Relaxed point defects in SrBiSbO6 (P312)

Each is one defect in a periodic cell, named by the atoms that it adds and removes. Nearby atoms may have rearranged, and its site needn't be the most stable one. Unless it was free, the lattice is the bulk crystal's, which may come from another functional.

One O vacancy (Bi8O47Sb8Sr8, charge +2), loosely relaxed in r2SCAN:
71
Lattice="0 0 10.7474 5.4341 9.4122 0 -5.4341 9.4122 0" pbc="T T T"
O -0.667 4.772 1.544
O 1.67 6.433 1.52
O -3.654 12.193 1.513
O 1.828 12.31 1.52
O -0.664 14.203 1.525
O 1.64 15.946 1.476
O -0.944 17.068 1.524
O -0.952 7.591 1.612
O 2.029 9.483 1.551
O 4.383 11.068 1.557
O -1.097 11.169 1.621
Sb -0.011 15.727 2.633
Bi -0.014 3.1 2.657
Sb 0.097 6.213 2.687
Bi 2.727 7.851 2.687
Sb 2.732 10.955 2.688
Bi 0.11 12.614 2.672
Bi -2.641 7.623 2.827
Sb -2.622 11.221 2.865
O -2.105 9.483 3.61
O 0.81 14.288 3.741
O 0.804 4.7 3.762
O 0.97 7.576 3.834
O 3.397 9.48 3.84
O -4.323 11.091 3.813
O 1.091 11.155 3.815
O 3.684 12.305 3.812
O -1.6 15.85 3.806
O 0.957 17.103 3.776
O -1.531 6.301 3.906
O -1.634 12.45 3.947
Sr 0.041 9.414 5.425
Sr 5.391 9.42 5.44
Sr 2.714 4.792 5.461
Sr 2.706 14.042 5.46
O -0.703 4.79 6.926
O 1.589 6.445 6.915
O -0.97 7.634 6.935
O -3.406 9.491 6.916
O 2.026 9.488 6.905
O -1.097 11.104 6.95
O 4.323 11.149 6.917
O -3.671 12.324 6.929
O 1.724 12.304 6.915
O -0.693 14.191 6.925
O 1.62 15.844 6.921
O -0.979 17.017 6.916
Bi 2.685 7.836 8.05
Sb 2.685 10.987 8.049
Bi -0.01 3.144 8.058
Sb -0.03 6.281 8.071
Bi -2.741 7.849 8.069
Sb -2.741 10.975 8.077
Bi -0.03 12.546 8.073
Sb -0.015 15.686 8.06
O 0.664 4.788 9.204
O -1.658 6.437 9.21
O 0.928 7.618 9.203
O 3.334 9.488 9.194
O -4.389 11.119 9.199
O 1.063 11.137 9.203
O -1.792 12.31 9.218
O 3.655 12.302 9.198
O 0.665 14.195 9.205
O -1.652 15.852 9.199
O 0.918 17.037 9.197
O -2.095 9.486 9.261
Sr 5.269 9.405 10.602
Sr -2.707 4.697 10.675
Sr 2.714 4.711 10.685
Sr 0.031 9.42 10.711

One O vacancy (Bi8O47Sb8Sr8, charge +1, atomic moments summing to 0.8 μB), loosely relaxed in r2SCAN:
71
Lattice="0 0 10.7474 5.4341 9.4122 0 -5.4341 9.4122 0" pbc="T T T"
O -0.819 7.593 1.446
O 1.609 15.793 1.448
O -0.64 4.731 1.493
O 1.702 6.365 1.541
O 2.051 9.462 1.549
O 1.804 12.262 1.523
O -0.934 17.044 1.521
O 4.387 11.052 1.594
O -3.651 12.141 1.591
O -0.693 14.17 1.559
O -1.118 11.129 1.698
Sb 0.04 6.241 2.627
Bi -2.672 7.826 2.567
Sb 0.027 15.704 2.645
Bi -0.025 3.11 2.691
Bi 2.74 7.813 2.679
Sb 2.724 10.933 2.71
Bi 0.096 12.593 2.699
Sb -2.627 11.2 2.989
O -1.624 6.433 3.718
O 0.706 4.749 3.789
O 0.971 7.561 3.806
O -2.075 9.555 3.838
O 1.08 11.119 3.83
O 3.648 12.316 3.816
O 0.788 14.239 3.781
O -1.59 15.832 3.809
O 0.965 17.053 3.761
O 3.391 9.454 3.853
O -4.354 11.148 3.919
O -1.652 12.512 3.977
Sr -2.686 4.77 5.375
Sr 2.677 4.842 5.434
Sr 0.028 9.348 5.392
Sr -0.007 18.75 5.399
O -0.682 4.794 6.918
O 1.572 6.48 6.921
O -0.995 7.616 6.945
O 2.03 9.499 6.896
O -1.078 11.077 6.945
O 4.371 11.13 6.901
O -3.627 12.341 6.946
O 1.769 12.353 6.88
O -0.726 14.202 6.926
O 1.595 15.854 6.936
O -0.999 17.012 6.931
O -3.423 9.494 6.954
Bi 0.017 3.145 8.041
Sb 2.715 11.006 8.005
Bi -0.008 12.55 8.023
Sb -0.037 6.283 8.087
Bi -2.756 7.844 8.091
Bi 2.672 7.855 8.067
Sb -2.716 10.972 8.089
Sb -0.039 15.685 8.076
O 0.685 4.792 9.197
O -1.678 6.408 9.208
O 0.906 7.643 9.208
O 3.352 9.51 9.18
O -4.362 11.142 9.217
O 1.097 11.16 9.161
O -1.743 12.294 9.219
O 3.68 12.308 9.171
O 0.657 14.189 9.191
O -1.68 15.847 9.211
O 0.894 17.043 9.208
O -2.085 9.476 9.273
Sr 5.267 9.419 10.633
Sr 0.056 9.485 10.725
Sr -2.712 14.071 10.725
Sr 2.711 14.074 10.703

One Bi vacancy (Bi7O48Sb8Sr8, charge -5), relaxed in r2SCAN:
71
Lattice="0 0 10.7474 5.4341 9.4122 0 -5.4341 9.4122 0" pbc="T T T"
Sr -0.001 9.411 0.149
Sr -0.002 0.146 0.167
Sr -2.585 4.631 0.167
Sr 2.592 4.632 0.165
O -0.687 4.941 1.381
O 4.21 11.054 1.364
O -3.517 12.252 1.386
O 1.67 6.447 1.537
O -3.392 9.45 1.524
O 1.725 12.337 1.525
O -0.896 7.661 1.597
O 1.967 9.504 1.59
O -1.063 11.068 1.596
O -0.701 14.195 1.558
O 1.641 15.827 1.553
O -0.942 17.04 1.556
Sb 0.001 6.095 2.693
Bi -2.667 7.871 2.683
Bi 2.669 7.873 2.688
Sb -2.863 11.066 2.688
Sb 2.869 11.07 2.678
Bi -0.001 12.495 2.689
Sb 0 15.688 2.687
O -1.67 6.45 3.843
O 0.903 7.661 3.782
O -1.963 9.505 3.776
O 3.4 9.453 3.84
O 1.064 11.064 3.773
O 0.699 14.196 3.819
O -1.64 15.829 3.82
O 0.945 17.039 3.816
O -1.728 12.334 3.851
O 0.684 4.944 4.01
O -4.216 11.038 3.991
O 3.517 12.253 3.984
Sr 0.003 0.142 5.209
Sr -2.589 4.633 5.207
Sr 2.59 4.636 5.208
Sr 0.001 9.414 5.225
O -0.712 4.79 6.95
O 1.637 6.423 6.928
O -0.941 7.635 6.93
O -3.408 9.489 6.927
O 2.007 9.486 6.931
O -1.07 11.115 6.931
O 4.358 11.108 6.95
O 1.768 12.325 6.925
O -0.72 14.201 6.934
O 1.644 15.81 6.934
O -0.93 17.051 6.931
O -3.648 12.339 6.951
Bi -0.001 3.138 8.06
Sb -0.001 6.284 8.06
Bi -2.727 7.838 8.062
Bi 2.726 7.837 8.061
Sb -2.709 10.976 8.062
Sb 2.708 10.976 8.059
Bi -0.001 12.561 8.061
Sb -0.002 15.686 8.061
O 0.71 4.789 9.17
O -1.638 6.423 9.195
O 0.939 7.635 9.191
O -2.009 9.487 9.191
O 3.406 9.488 9.192
O -4.358 11.11 9.173
O 1.068 11.114 9.189
O -1.77 12.325 9.196
O 3.646 12.34 9.167
O 0.718 14.201 9.189
O -1.647 15.81 9.191
O 0.926 17.052 9.188

One Bi vacancy (Bi7O48Sb8Sr8, charge -4, atomic moments summing to 0.9 μB), loosely relaxed in r2SCAN:
71
Lattice="0 0 10.7474 5.4341 9.4122 0 -5.4341 9.4122 0" pbc="T T T"
Sr 0.002 0.133 0.142
Sr -2.602 4.635 0.142
Sr 2.601 4.64 0.14
Sr 0 9.413 0.12
O -0.673 4.918 1.396
O 4.217 11.072 1.393
O -3.538 12.251 1.401
O 1.667 6.447 1.535
O -3.394 9.454 1.527
O 1.731 12.338 1.535
O -0.905 7.646 1.582
O 1.984 9.511 1.587
O -1.07 11.079 1.589
O -0.703 14.194 1.558
O 1.642 15.827 1.555
O -0.942 17.042 1.56
Sb -0.001 6.128 2.683
Bi -2.676 7.867 2.682
Bi 2.676 7.866 2.688
Sb -2.841 11.055 2.685
Sb 2.839 11.059 2.692
Bi -0.001 12.505 2.689
Sb 0.001 15.685 2.687
O -1.666 6.446 3.834
O 0.906 7.643 3.789
O -1.978 9.507 3.783
O 3.397 9.455 3.841
O 1.07 11.078 3.789
O -1.733 12.333 3.846
O 0.7 14.194 3.819
O -1.642 15.828 3.817
O 0.944 17.04 3.814
O 0.674 4.926 3.981
O -4.225 11.058 3.973
O 3.546 12.252 3.972
Sr 0 0.131 5.233
Sr -2.601 4.644 5.232
Sr 2.605 4.639 5.233
Sr -0.002 9.412 5.254
O -0.705 4.788 6.944
O 1.638 6.423 6.928
O -0.944 7.632 6.931
O -3.406 9.488 6.927
O 2.011 9.483 6.93
O -1.071 11.119 6.93
O 4.357 11.113 6.947
O -3.652 12.336 6.946
O 1.769 12.324 6.924
O -0.715 14.201 6.933
O 1.645 15.812 6.931
O -0.932 17.05 6.93
Bi 0.001 3.138 8.06
Sb 0 6.282 8.06
Bi -2.73 7.837 8.062
Bi 2.728 7.837 8.061
Sb -2.71 10.977 8.061
Sb 2.707 10.976 8.059
Bi 0.001 12.561 8.06
Sb 0.001 15.69 8.061
O 0.705 4.787 9.174
O -1.638 6.423 9.194
O 0.943 7.632 9.191
O -2.013 9.485 9.192
O 3.406 9.488 9.193
O -4.357 11.115 9.177
O 1.069 11.117 9.191
O -1.768 12.324 9.195
O 3.651 12.335 9.172
O 0.715 14.2 9.189
O -1.645 15.812 9.191
O 0.929 17.052 9.192

One Sb vacancy (Bi8O48Sb7Sr8, charge -5), loosely relaxed in r2SCAN:
71
Lattice="0 0 10.7474 5.4341 9.4122 0 -5.4341 9.4122 0" pbc="T T T"
Sr -5.315 9.5 0.149
Sr -0.139 9.467 0.148
Sr -2.692 13.97 0.145
Sr -2.717 4.706 0.176
O 1.474 2.94 1.193
O -3.266 9.214 1.18
O -0.913 11.388 1.176
O -0.736 4.762 1.597
O 1.652 6.399 1.557
O -0.87 7.625 1.572
O 2.005 9.486 1.55
O 4.323 11.066 1.565
O 1.775 12.374 1.593
O -0.724 14.257 1.563
O 1.681 15.808 1.595
O -0.933 17.055 1.557
Bi 0.16 3.037 2.689
Sb -0.038 6.245 2.69
Bi 2.718 7.843 2.683
Bi -2.711 8.034 2.685
Sb 2.711 11.029 2.684
Bi -0.169 12.459 2.683
Sb 0.048 15.667 2.687
O 0.729 4.828 3.811
O -1.673 6.392 3.78
O 0.946 7.626 3.825
O 3.417 9.489 3.82
O 1.096 11.065 3.8
O 3.651 12.372 3.778
O 0.736 14.177 3.777
O -1.641 15.825 3.819
O 0.888 17.041 3.809
O 0.896 1.934 4.173
O -2.134 9.223 4.178
O -1.486 12.365 4.176
Sr -2.717 4.708 5.198
Sr -5.318 9.456 5.234
Sr -0.097 9.489 5.232
Sr -2.733 13.994 5.232
O -0.708 4.787 6.929
O 1.649 6.403 6.938
O -0.938 7.622 6.936
O 2.007 9.487 6.938
O 4.355 11.118 6.937
O 1.785 12.336 6.928
O -0.697 14.2 6.935
O 1.641 15.819 6.929
O -0.936 17.048 6.936
O -3.441 9.488 6.958
O -1.062 11.102 6.957
O -3.649 12.353 6.956
Bi -0.002 3.141 8.06
Sb 0.005 6.278 8.062
Bi -2.718 7.839 8.06
Bi 2.718 7.841 8.067
Sb -2.717 10.982 8.054
Sb 2.719 10.974 8.063
Bi 0.007 12.55 8.058
Sb -0.005 15.688 8.063
O 0.7 4.788 9.187
O -1.643 6.407 9.193
O 0.932 7.64 9.189
O -1.994 9.491 9.153
O 3.435 9.489 9.189
O -4.366 11.104 9.159
O 1.081 11.117 9.185
O 3.655 12.337 9.194
O -1.785 12.352 9.153
O 0.71 14.196 9.191
O -1.648 15.811 9.191
O 0.937 17.035 9.186

One Sb vacancy (Bi8O48Sb7Sr8, charge -4, atomic moments summing to 0.8 μB), loosely relaxed in r2SCAN:
71
Lattice="0 0 10.7474 5.4341 9.4122 0 -5.4341 9.4122 0" pbc="T T T"
Sr -2.712 4.706 0.143
Sr -0.116 9.449 0.116
Sr -5.346 9.496 0.117
Sr -2.69 13.993 0.116
O 1.492 2.926 1.214
O -3.267 9.253 1.213
O -0.948 11.365 1.197
O -0.722 4.753 1.595
O 1.651 6.399 1.558
O -0.882 7.621 1.572
O 2.004 9.488 1.551
O 4.325 11.077 1.562
O 1.765 12.367 1.58
O -0.717 14.251 1.557
O 1.682 15.831 1.589
O -0.932 17.056 1.556
Bi 0.138 3.04 2.701
Sb -0.029 6.244 2.692
Bi 2.717 7.844 2.683
Bi -2.702 8.009 2.698
Sb 2.709 11.025 2.682
Bi -0.147 12.469 2.669
Sb 0.04 15.673 2.684
O 0.725 4.817 3.815
O -1.668 6.401 3.789
O 0.947 7.62 3.825
O 3.41 9.492 3.818
O 1.087 11.077 3.797
O 3.649 12.368 3.781
O 0.722 14.172 3.778
O -1.637 15.829 3.819
O 0.902 17.041 3.808
O 0.919 1.907 4.149
O -2.117 9.264 4.149
O -1.515 12.357 4.143
Sr 2.715 14.116 5.232
Sr -5.343 9.443 5.263
Sr -0.062 9.478 5.264
Sr -2.74 14.025 5.264
O -0.704 4.787 6.928
O 1.648 6.408 6.937
O -0.94 7.621 6.933
O -3.436 9.488 6.95
O 2.013 9.485 6.936
O 4.354 11.121 6.935
O 1.782 12.33 6.928
O -0.692 14.198 6.934
O 1.64 15.822 6.928
O -0.939 17.044 6.935
O -1.063 11.103 6.95
O -3.649 12.35 6.95
Bi 0 3.139 8.059
Sb 0.005 6.278 8.062
Bi -2.719 7.842 8.058
Bi 2.72 7.841 8.069
Sb -2.716 10.98 8.053
Sb 2.721 10.972 8.064
Bi 0.004 12.547 8.06
Sb -0.005 15.69 8.064
O 0.697 4.786 9.189
O -1.642 6.412 9.194
O 0.936 7.637 9.192
O -2 9.49 9.161
O 3.432 9.488 9.195
O -4.364 11.106 9.163
O 1.082 11.118 9.188
O -1.784 12.346 9.159
O 3.658 12.333 9.196
O 0.706 14.196 9.193
O -1.645 15.814 9.196
O 0.941 17.035 9.191

One interstitial O atom (Bi8O49Sb8Sr8, charge -2), loosely relaxed in r2SCAN:
73
Lattice="0 0 10.7474 5.4341 9.4122 0 -5.4341 9.4122 0" pbc="T T T"
O -0.734 4.759 1.548
O 1.612 6.37 1.536
O 2.06 9.442 1.46
O -3.452 9.45 1.545
O -1.129 11.12 1.487
O -3.691 12.308 1.539
O 1.75 12.29 1.462
O -0.951 17.007 1.541
O -0.96 7.609 1.556
O 4.363 11.098 1.551
O -0.732 14.189 1.554
O 1.632 15.78 1.561
Sb 2.7 10.947 2.611
Bi -0.02 12.525 2.622
Bi -0.028 3.129 2.682
Sb -0.032 6.251 2.687
Bi -2.737 7.805 2.695
Bi 2.695 7.804 2.654
Sb -2.748 10.948 2.659
Sb -0.004 15.664 2.69
O 1.031 11.042 3.668
O 0.692 4.763 3.816
O -1.668 6.371 3.824
O 0.927 7.614 3.796
O -2.034 9.474 3.799
O 3.377 9.466 3.774
O -4.38 11.112 3.816
O -1.783 12.294 3.78
O 3.609 12.289 3.787
O 0.674 14.141 3.807
O -1.653 15.806 3.815
O 0.91 17.026 3.826
Sr 5.345 9.42 5.404
Sr 0.077 9.566 5.442
Sr -2.704 14.059 5.4
Sr 2.602 13.837 5.609
O 1.33 11.654 6.416
O 2.183 9.408 6.785
O -1.204 11.191 6.821
O 4.292 11.274 6.842
O -0.673 4.765 6.942
O 1.636 6.373 6.912
O -0.951 7.63 6.9
O -3.479 9.485 6.931
O -3.724 12.336 6.942
O -0.634 14.214 6.875
O -0.914 17 6.926
O 1.624 15.793 6.971
Sb -0.009 6.275 8.037
Bi -2.735 7.841 8.033
Bi 2.7 7.857 8.014
Sb -2.696 10.991 8.035
Sb 2.66 11.068 7.974
Bi 0.105 12.543 7.963
Bi -0.007 3.121 8.141
O 2.275 13.09 8.095
Sb -0.034 15.677 8.113
O -1.992 9.47 9.144
O 3.359 9.501 9.112
O 1.007 10.968 9.097
O -1.7 12.307 9.136
O 0.684 4.81 9.225
O -1.646 6.429 9.182
O 3.721 6.472 9.193
O 0.912 7.632 9.152
O -4.26 11.12 9.219
O 0.938 17.043 9.211
O 0.334 14.224 9.38
O 3.978 11.919 9.479
Sr 2.658 13.967 10.491
Sr 5.333 9.499 10.646
Sr -0.02 9.377 10.698
Sr -2.641 14.064 10.664

One interstitial Bi atom (Bi9O48Sb8Sr8, charge +5), loosely relaxed in r2SCAN:
73
Lattice="0 0 10.7474 5.4341 9.4122 0 -5.4341 9.4122 0" pbc="T T T"
O -0.715 4.811 1.477
O -3.775 6.582 1.495
O 4.342 7.562 1.497
O 4.338 11.097 1.477
O -3.634 12.33 1.475
O -0.565 14.099 1.495
O -0.932 7.657 1.581
O 1.987 9.483 1.578
O -1.059 11.106 1.577
O 1.651 6.325 1.657
O -3.5 9.526 1.653
O 1.844 12.388 1.657
Sb 0 15.688 2.413
Bi -0.004 3.137 2.528
Sb -0.071 6.259 2.692
Bi 2.609 7.84 2.714
Bi -2.668 7.94 2.714
Sb 2.762 10.929 2.691
Sb -2.7 11.051 2.69
Bi 0.053 12.461 2.715
O -1.747 6.441 3.817
O 3.444 9.388 3.817
O -1.707 12.414 3.816
O 0.405 4.746 3.855
O 0.906 7.544 3.889
O -2.065 9.564 3.884
O 1.156 11.125 3.884
O -4.249 11.388 3.852
O 3.833 12.097 3.856
O 0.77 14.347 3.878
O -1.544 15.689 3.877
O 0.776 17.023 3.88
Sr -0.004 0.536 5.372
Sr -2.254 4.44 5.371
Sr 2.249 4.441 5.372
Sr 0.001 9.41 5.372
Bi -0.001 15.686 5.372
O -0.407 4.749 6.887
O 1.741 6.444 6.926
O -0.909 7.551 6.857
O -3.453 9.389 6.928
O 2.071 9.562 6.855
O -1.162 11.121 6.86
O 4.246 11.393 6.89
O -3.834 12.103 6.891
O 1.702 12.411 6.925
O -0.769 14.345 6.863
O 1.544 15.688 6.866
O -0.775 17.022 6.866
Bi -2.615 7.84 8.029
Bi 2.665 7.939 8.031
Bi -0.057 12.458 8.028
Sb 0.066 6.261 8.052
Sb -2.768 10.93 8.054
Sb 2.697 11.05 8.051
Bi 0 3.141 8.216
Sb -0.001 15.686 8.33
O -1.656 6.325 9.086
O 3.5 9.526 9.088
O -1.846 12.385 9.089
O 3.772 6.577 9.246
O -4.344 7.559 9.249
O 0.929 7.658 9.163
O -1.998 9.481 9.168
O 1.056 11.099 9.163
O 0.562 14.097 9.248
O 0.712 4.813 9.266
O -4.342 11.101 9.269
O 3.629 12.331 9.266
Sr -0.002 9.415 10.745
Sr 5.433 9.41 10.746
Sr -2.714 14.12 10.745
Sr 2.711 14.12 10.745

One interstitial Bi atom (Bi9O48Sb8Sr8, charge +4, atomic moments summing to 0.9 μB), loosely relaxed in r2SCAN:
73
Lattice="0 0 10.7474 5.4341 9.4122 0 -5.4341 9.4122 0" pbc="T T T"
Sr 2.715 4.706 0.016
Sr -0.001 9.414 0.015
Sr 5.432 9.413 0.015
Sr 2.716 14.117 0.014
O -0.732 4.804 1.512
O -3.775 6.578 1.454
O 4.342 7.563 1.457
O 4.356 11.086 1.514
O -3.63 12.351 1.513
O -0.57 14.098 1.455
O 1.612 6.338 1.637
O -0.951 7.657 1.586
O 1.998 9.468 1.584
O -3.475 9.553 1.638
O -1.051 11.117 1.585
O 1.853 12.348 1.638
Sb -0.001 15.687 2.388
Bi -0.003 3.139 2.56
Sb -0.083 6.27 2.705
Bi 2.629 7.814 2.708
Bi -2.702 7.936 2.706
Sb 2.76 10.914 2.706
Sb -2.685 11.055 2.707
Bi 0.066 12.489 2.708
O -1.755 6.447 3.824
O 3.442 9.379 3.828
O -1.696 12.414 3.828
O 0.782 14.321 3.788
O -1.575 15.69 3.788
O 0.789 17.046 3.79
O 0.417 4.757 3.872
O 0.91 7.553 3.886
O -2.067 9.554 3.885
O 1.148 11.125 3.883
O -4.247 11.376 3.873
O 3.819 12.105 3.872
Sr -0.001 0.51 5.39
Sr -2.275 4.453 5.389
Sr 2.268 4.452 5.39
Sr 0 9.411 5.389
Bi -0.004 15.684 5.389
O -0.415 4.755 6.901
O -0.912 7.555 6.892
O 2.067 9.554 6.891
O -1.152 11.123 6.896
O 4.244 11.378 6.905
O -3.819 12.105 6.908
O 1.691 12.415 6.95
O 1.751 6.45 6.951
O -3.448 9.377 6.953
O -0.785 14.32 6.99
O 1.572 15.689 6.988
O -0.791 17.047 6.989
Sb 0.079 6.268 8.07
Bi -2.632 7.812 8.069
Bi 2.699 7.936 8.071
Sb -2.763 10.913 8.074
Sb 2.682 11.056 8.07
Bi -0.071 12.488 8.07
Bi 0.001 3.138 8.217
Sb -0.001 15.686 8.39
O -1.617 6.332 9.135
O 3.473 9.554 9.137
O -1.856 12.347 9.141
O 0.946 7.655 9.19
O -2.002 9.465 9.196
O 1.048 11.114 9.192
O 0.731 4.803 9.264
O 3.773 6.578 9.323
O -4.342 7.56 9.322
O -4.358 11.085 9.267
O 3.628 12.351 9.263
O 0.565 14.097 9.323

One interstitial Sb atom (Bi8O48Sb9Sr8, charge +5), loosely relaxed in r2SCAN:
73
Lattice="0 0 10.7474 5.4341 9.4122 0 -5.4341 9.4122 0" pbc="T T T"
O -0.708 4.817 1.47
O 4.33 11.102 1.469
O -3.633 12.323 1.469
O -3.782 6.557 1.574
O 4.365 7.569 1.576
O -0.931 7.659 1.596
O 1.985 9.482 1.592
O -1.058 11.101 1.593
O -0.582 14.116 1.572
O 1.676 6.338 1.673
O -3.5 9.498 1.669
O 1.819 12.401 1.67
Bi -0.004 3.138 2.525
Sb 0 15.687 2.51
Sb -0.057 6.256 2.691
Bi -2.657 7.928 2.75
Bi 2.613 7.855 2.75
Sb 2.758 10.943 2.688
Sb -2.709 11.041 2.688
Bi 0.037 12.456 2.75
O 0.437 4.742 3.841
O -1.721 6.432 3.834
O 3.439 9.415 3.833
O -4.269 11.362 3.837
O 3.82 12.127 3.84
O -1.727 12.396 3.833
O 0.908 7.542 3.905
O -2.072 9.564 3.901
O 1.158 11.128 3.899
O 0.724 14.372 4.011
O -1.501 15.715 4.01
O 0.775 16.972 4.013
Sr -0.004 0.502 5.371
Sr -2.283 4.457 5.371
Sr 2.279 4.459 5.373
Sr 0 9.41 5.372
Sb -0.001 15.686 5.372
O -0.725 14.371 6.731
O 1.5 15.714 6.732
O -0.775 16.971 6.732
O -0.91 7.547 6.841
O 2.075 9.562 6.84
O -1.165 11.127 6.842
O -0.44 4.745 6.902
O 1.716 6.434 6.91
O -3.447 9.415 6.909
O 4.265 11.367 6.905
O -3.821 12.133 6.905
O 1.723 12.394 6.909
Bi -2.619 7.857 7.992
Bi 2.654 7.927 7.996
Bi -0.042 12.454 7.992
Sb 0.053 6.258 8.054
Sb -2.763 10.943 8.055
Sb 2.707 11.04 8.054
Bi 0.002 3.14 8.218
Sb -0.002 15.686 8.234
O -1.681 6.339 9.07
O 0.928 7.66 9.149
O 3.5 9.498 9.073
O 1.055 11.097 9.148
O -1.822 12.398 9.075
O 3.779 6.554 9.17
O -4.368 7.567 9.169
O -1.993 9.482 9.151
O 0.58 14.114 9.168
O 0.704 4.818 9.274
O -4.334 11.102 9.275
O 3.63 12.321 9.274
Sr -0.003 9.415 10.745
Sr -2.702 14.127 10.745
Sr 2.699 14.127 10.744
Sr -0.001 18.808 10.746

One interstitial Sb atom (Bi8O48Sb9Sr8, charge +4, atomic moments summing to 0.8 μB), loosely relaxed in r2SCAN:
73
Lattice="0 0 10.7474 5.4341 9.4122 0 -5.4341 9.4122 0" pbc="T T T"
O -0.723 4.812 1.476
O 4.34 11.091 1.474
O -3.629 12.336 1.476
O -0.587 14.12 1.547
O 1.651 15.963 1.547
O -1.063 16.98 1.548
O -0.942 7.659 1.591
O 1.988 9.474 1.588
O -1.053 11.107 1.589
O 1.649 6.335 1.652
O -3.493 9.519 1.654
O 1.834 12.381 1.652
Bi -0.004 3.137 2.525
Sb 0 15.688 2.49
Sb -0.065 6.26 2.687
Bi 2.62 7.841 2.746
Bi -2.673 7.928 2.746
Sb 2.757 10.933 2.686
Sb -2.701 11.045 2.688
Bi 0.046 12.469 2.748
O 0.442 4.742 3.837
O -1.721 6.425 3.832
O 3.444 9.419 3.832
O -4.272 11.356 3.834
O 3.815 12.133 3.835
O -1.736 12.4 3.831
O 0.897 7.541 3.899
O -2.065 9.569 3.896
O 1.162 11.118 3.894
O 0.721 14.359 3.985
O -1.506 15.724 3.986
O 0.786 16.974 3.983
Sr -0.006 0.494 5.372
Sr -2.289 4.46 5.371
Sr 2.284 4.465 5.373
Sr 0.001 9.41 5.372
Sb 0.001 15.684 5.371
O -0.899 7.548 6.846
O 2.068 9.572 6.846
O -1.165 11.119 6.848
O -0.722 14.359 6.761
O 1.509 15.723 6.758
O -0.786 16.971 6.757
O -0.447 4.746 6.906
O 1.715 6.429 6.911
O -3.455 9.421 6.911
O 4.267 11.363 6.908
O -3.817 12.139 6.909
O 1.728 12.398 6.912
Bi -2.625 7.842 7.995
Bi 2.671 7.929 7.999
Bi -0.05 12.467 7.996
Sb 0.061 6.262 8.056
Sb -2.763 10.934 8.055
Sb 2.698 11.045 8.057
Bi 0.001 3.141 8.218
Sb -0.001 15.687 8.254
O -1.654 6.338 9.09
O 3.49 9.523 9.093
O -1.837 12.383 9.089
O 0.938 7.661 9.154
O -1.995 9.475 9.155
O 1.049 11.106 9.154
O 0.584 14.118 9.195
O -1.651 15.962 9.198
O 1.061 16.981 9.195
O 0.719 4.814 9.268
O -4.344 11.092 9.267
O 3.626 12.338 9.267
Sr -0.002 9.414 10.745
Sr -2.697 14.13 10.746
Sr 2.694 14.13 10.744
Sr -0.001 18.802 10.746

O in place of one Sr atom (Bi8O49Sb8Sr7, charge +2, atomic moments summing to 1.7 μB), loosely relaxed in r2SCAN:
72
Lattice="0 0 10.7474 5.4341 9.4122 0 -5.4341 9.4122 0" pbc="T T T"
O 4.853 10.047 0.341
O -3.392 9.505 1.41
O 4.256 11.242 1.408
O -0.669 4.786 1.507
O -0.936 7.616 1.455
O 2.04 9.44 1.522
O -1.105 11.13 1.496
O 1.708 12.271 1.536
O -3.672 12.364 1.541
O 1.658 6.416 1.571
O -0.732 14.187 1.572
O 1.658 15.668 1.594
O -0.833 17.073 1.572
Bi -2.766 7.858 2.507
Sb -2.761 10.949 2.606
Bi 0.03 3.193 2.681
Sb -0.049 6.306 2.652
Bi 2.665 7.826 2.74
Sb 2.64 10.94 2.678
Bi -0.052 12.488 2.688
Sb 0.037 15.578 2.73
O -1.693 6.502 3.746
O 3.645 12.302 3.708
O 0.848 17.092 3.672
O 0.611 4.834 3.848
O 0.89 7.644 3.818
O -2.132 9.455 3.764
O 3.461 9.481 3.767
O 1.036 11.045 3.818
O -4.405 11.119 3.759
O -1.812 12.254 3.801
O -1.645 15.821 3.794
O 0.642 14.108 3.888
Sr -2.666 4.826 5.311
Sr -0.2 9.373 5.341
Sr -2.726 14.033 5.322
Sr -5.35 9.408 5.356
O 1.659 12.427 6.733
O 1.565 6.357 6.832
O 4.348 11.147 6.844
O -0.732 4.72 6.933
O -0.993 7.56 6.912
O -3.366 9.462 6.897
O -1.093 11.163 6.873
O -3.652 12.286 6.853
O 1.613 15.864 6.897
O -0.785 14.281 6.97
O -0.932 17.089 6.977
O 2.17 9.472 7.11
Sb 2.668 11.222 7.831
Bi 0.066 3.112 8.046
Sb -0.066 6.229 8.042
Bi 2.684 7.639 7.959
Sb -2.72 10.954 8.041
Bi -0.081 12.594 8.014
Bi -2.739 7.841 8.113
Sb 0.045 15.704 8.107
O 0.972 7.613 9.14
O -1.944 9.494 9.137
O 1.147 11.162 9.076
O 3.663 12.29 9.129
O 0.711 4.792 9.165
O -1.627 6.411 9.229
O -4.327 11.146 9.176
O -1.772 12.3 9.193
O 0.704 14.152 9.178
O -1.633 15.859 9.249
O 0.985 16.97 9.269
O 4.018 9.745 10.257
Sr 2.682 4.646 10.735
Sr -0.025 9.451 10.698
Sr 2.714 14.074 10.729
